Relaxed surfaces of ZnNi5 (Cmmm)

Miller indices refer to the conventional cell with roughly a = 3.5 Å, b = 10.5 Å, c = 3.5 Å. A slab's termination, or an adsorbate's site, needn't be the most stable one. Unless it was free, the lattice is the bulk crystal's, which may come from another functional.

A (131) slab (30 Ni and 6 Zn atoms, net moment 17.9 μB), relaxed in r2SCAN:
36
Lattice="4.9702 0 0 -1.2423 6.4523 0 0 0 24.1543" pbc="T T F"
Zn 2.499 1.414 6.889
Ni 2.503 5.698 7.05
Ni 0.015 1.425 7.065
Ni 1.246 3.583 7.057
Ni 3.753 3.602 7.055
Ni 0.01 5.685 7.054
Ni 2.497 0.021 9.029
Ni 1.261 2.156 9.036
Ni 3.724 2.158 9.042
Ni 0.018 4.275 9.021
Ni 2.485 4.284 9.02
Zn -1.233 6.445 9.068
Ni 0.006 2.839 11.049
Ni 2.487 2.841 11.039
Ni 1.248 0.743 11.079
Ni 3.73 0.74 11.08
Zn 1.246 5.023 11.066
Ni 3.733 5 11.064
Ni -0.006 1.402 13.075
Ni 2.482 1.405 13.074
Ni 1.237 3.597 13.091
Zn 3.724 3.575 13.089
Ni -0.006 5.758 13.106
Ni 2.484 5.757 13.115
Ni 3.715 2.124 15.125
Zn 1.233 2.153 15.087
Ni -0.018 4.323 15.133
Ni 2.485 4.314 15.134
Ni 1.246 6.44 15.113
Ni 3.709 6.442 15.118
Ni 1.227 0.72 17.089
Ni -0.01 2.913 17.1
Ni 2.468 2.9 17.105
Ni 1.217 4.996 17.099
Ni 3.724 5.014 17.098
Zn 3.713 0.731 17.266

A (010) slab (10 Ni and 2 Zn atoms, net moment 6.2 μB), relaxed in r2SCAN with the first 4 atoms held:
12
Lattice="3.5143 0 0 0 3.5145 0 0 0 22.7308" pbc="T T F"
Ni 0 0 10.474
Ni 1.757 1.757 10.473
Ni 1.757 0 12.257
Zn 0 1.757 12.257
Zn 0 0 6.925
Ni 1.757 1.757 7.105
Ni 1.757 0 8.767
Ni 0 1.757 8.763
Ni 0 0 14.069
Ni 1.757 1.757 14.074
Ni 1.757 0 15.715
Ni 0 1.757 15.7

A (151) slab (70 Ni and 14 Zn atoms, net moment 42.3 μB), relaxed in r2SCAN:
84
Lattice="4.9702 0 0 -2.4844 16.2893 0 0 0 25.2287" pbc="T T F"
Zn 0.013 0.036 7.025
Ni 2.491 0.174 7.127
Ni 3.739 2.136 7.6
Ni 1.249 2.153 7.609
Ni 0.002 10.234 7.644
Ni 2.494 10.252 7.648
Ni 0.014 4.147 8.124
Ni 2.491 4.141 8.121
Ni -1.244 12.24 8.099
Ni 1.256 12.228 8.1
Zn 0.004 14.362 8.447
Zn 3.736 6.278 8.457
Ni 1.255 6.233 8.644
Ni 2.489 14.356 8.574
Ni 0.012 8.322 9.124
Ni 2.48 8.32 9.114
Ni 1.244 0.166 9.164
Ni 3.739 0.166 9.159
Ni -0.003 2.249 9.682
Ni 2.501 2.25 9.672
Ni -1.229 10.384 9.667
Ni 1.24 10.373 9.672
Ni 3.734 4.38 10.222
Ni 0.003 12.536 10.219
Zn 2.487 12.5 10.238
Zn 1.247 4.344 10.254
Ni 2.5 6.447 10.729
Ni -0.008 6.454 10.733
Ni -1.236 14.604 10.732
Ni 1.235 14.605 10.735
Ni -1.238 8.492 11.222
Ni 1.245 8.486 11.229
Ni -0.001 0.352 11.255
Ni 2.487 0.356 11.266
Ni 1.246 2.446 11.828
Zn 3.729 2.465 11.835
Zn 0.005 10.611 11.814
Ni 2.492 10.592 11.81
Ni 0 4.562 12.384
Ni 2.49 4.559 12.391
Ni -1.24 12.705 12.385
Ni 1.245 12.707 12.381
Ni 1.242 6.603 12.845
Ni 3.722 6.605 12.838
Ni -0.002 14.749 12.844
Ni 2.483 14.747 12.848
Zn 1.238 0.554 13.414
Ni 3.721 0.573 13.419
Ni -0.003 8.719 13.4
Zn 2.484 8.699 13.394
Ni -0.002 2.678 13.999
Ni 2.48 2.672 14.006
Ni -1.245 10.808 13.963
Ni 1.244 10.813 13.974
Ni 1.25 4.71 14.496
Ni 3.713 4.718 14.5
Ni 2.493 12.849 14.493
Ni -0.006 12.85 14.497
Zn -0.005 6.821 14.975
Ni 2.479 6.785 15.006
Ni -1.245 14.918 15.01
Zn 1.241 14.954 14.991
Ni 1.246 8.915 15.547
Ni 0.002 0.791 15.557
Ni 2.471 0.78 15.562
Ni -1.259 8.915 15.557
Ni 1.23 2.843 16.105
Ni 3.733 2.845 16.115
Ni -0.001 10.999 16.065
Ni 2.474 10.999 16.07
Ni -0.013 4.932 16.585
Ni 1.239 13.098 16.654
Zn 2.476 4.886 16.771
Zn -1.246 13.091 16.782
Ni 1.228 7.018 17.105
Ni 3.722 7.024 17.107
Ni 0.002 15.214 17.129
Ni 2.472 15.226 17.129
Ni 1.241 0.93 17.585
Ni 3.718 0.912 17.581
Ni -0.006 9.012 17.62
Ni 2.474 9.029 17.629
Ni -1.249 10.99 18.102
Zn 1.23 11.128 18.204

A (111) slab (25 Ni and 5 Zn atoms, net moment 14.8 μB), relaxed in r2SCAN:
30
Lattice="4.9702 0 0 1.2426 5.4112 0 0 0 25.2548" pbc="T T F"
Ni 3.741 1.98 7.121
Ni 1.253 1.992 7.155
Zn 1.257 5.313 7.634
Ni 2.504 0.017 7.831
Ni 2.506 3.431 8.585
Ni 4.973 3.428 8.594
Ni 1.239 1.43 9.41
Ni 3.747 1.435 9.404
Ni 1.251 4.841 10.195
Zn 3.735 4.84 10.236
Ni 2.489 2.814 11.013
Ni 4.975 2.812 11
Ni 1.24 0.881 11.831
Ni 3.733 0.882 11.83
Zn 1.242 4.27 12.627
Ni 3.727 4.27 12.627
Ni 2.479 2.247 13.425
Ni 4.972 2.248 13.424
Ni 3.723 0.315 14.242
Ni 1.237 0.316 14.255
Zn 3.72 3.7 15.019
Ni 1.234 3.699 15.059
Ni 4.973 1.698 15.845
Ni 2.465 1.694 15.851
Ni 2.482 5.112 16.661
Ni 4.949 5.109 16.67
Ni 3.709 3.112 17.424
Zn 1.228 3.227 17.62
Ni 2.471 1.149 18.133
Ni 4.959 1.137 18.1
